Relaxed structures: Sr2MgIn3

In Sr2MgIn3, a fraction x of the In atoms was replaced by Al. Every composition used one cell of 6 atoms with 3 of these sites, and the atoms and the lattice relaxed.

Sr2MgIn3 (Cm), relaxed in AM05 (SIESTA):
{"group": "Cm", "cell": {"a": 11.768, "b": 5.047, "c": 8.069, "beta": 132.38}, "sites": [["In", "2a", 0.1151, 0.5, 0.4141], ["In", "2a", 0.2913, 0, 0.9884], ["In", "2a", 0.2951, 0, 0.5994], ["Mg", "2a", 0.1221, 0.5, 0.8032], ["Sr", "2a", 0.4112, 0.5, 0.4062], ["Sr", "2a", 0.4984, 0.5, 0.9968]]}

Sr2MgAlIn2 (Cm), relaxed in PBEsol (our DFT code):
{"group": "Cm", "cell": {"a": 11.596, "b": 4.924, "c": 8.028, "beta": 132.94}, "sites": [["Al", "2a", 0.1155, 0.5, 0.4175], ["In", "2a", 0.2869, 0, 0.5929], ["In", "2a", 0.3003, 0, 0.0016], ["Mg", "2a", 0.1211, 0.5, 0.7955], ["Sr", "2a", 0.0005, 0, 0.9975], ["Sr", "2a", 0.4086, 0.5, 0.403]]}

Sr2MgAlIn2 (Cm), relaxed in HSE06 (our DFT code):
{"group": "Cm", "cell": {"a": 11.755, "b": 4.96, "c": 8.163, "beta": 132.9}, "sites": [["Al", "2a", 0.1143, 0.5, 0.4183], ["In", "2a", 0.2867, 0, 0.595], ["In", "2a", 0.3011, 0, 0.0012], ["Mg", "2a", 0.1218, 0.5, 0.793], ["Sr", "2a", 0.0023, 0, 0.9994], ["Sr", "2a", 0.4068, 0.5, 0.401]]}

Sr2MgAlIn2 (Cm), relaxed in AM05 (SIESTA):
{"group": "Cm", "cell": {"a": 11.648, "b": 4.947, "c": 8.044, "beta": 132.92}, "sites": [["Al", "2a", 0.1157, 0.5, 0.4169], ["In", "2a", 0.2861, 0, 0.5922], ["In", "2a", 0.3012, 0, 0.0032], ["Mg", "2a", 0.1212, 0.5, 0.795], ["Sr", "2a", 0.0006, 0, 0.9974], ["Sr", "2a", 0.4082, 0.5, 0.4032]]}

Sr2MgAl2In (Cm), relaxed in PBEsol (our DFT code):
{"group": "Cm", "cell": {"a": 11.456, "b": 4.893, "c": 7.935, "beta": 133.11}, "sites": [["Al", "2a", 0.2893, 0, 0.6123], ["Al", "2a", 0.2959, 0, 0.9793], ["In", "2a", 0.1153, 0.5, 0.4104], ["Mg", "2a", 0.1199, 0.5, 0.8023], ["Sr", "2a", 0.0043, 0, 0.0008], ["Sr", "2a", 0.4084, 0.5, 0.4028]]}

Sr2MgAl2In (Cm), relaxed in HSE06 (our DFT code):
{"group": "Cm", "cell": {"a": 11.597, "b": 4.924, "c": 8.054, "beta": 133.06}, "sites": [["Al", "2a", 0.289, 0, 0.6145], ["Al", "2a", 0.2964, 0, 0.9781], ["In", "2a", 0.1143, 0.5, 0.4116], ["Mg", "2a", 0.1207, 0.5, 0.8007], ["Sr", "2a", 0.0054, 0, 0.0018], ["Sr", "2a", 0.4072, 0.5, 0.4013]]}

Sr2MgAl3 (Cm), relaxed in AM05 (SIESTA):
{"group": "Cm", "cell": {"a": 11.378, "b": 4.826, "c": 7.913, "beta": 133.75}, "sites": [["Al", "2a", 0.1158, 0.5, 0.4148], ["Al", "2a", 0.2817, 0, 0.6054], ["Al", "2a", 0.3055, 0, 0.9918], ["Mg", "2a", 0.1188, 0.5, 0.7947], ["Sr", "2a", 0.0072, 0, 0.0029], ["Sr", "2a", 0.4041, 0.5, 0.3983]]}
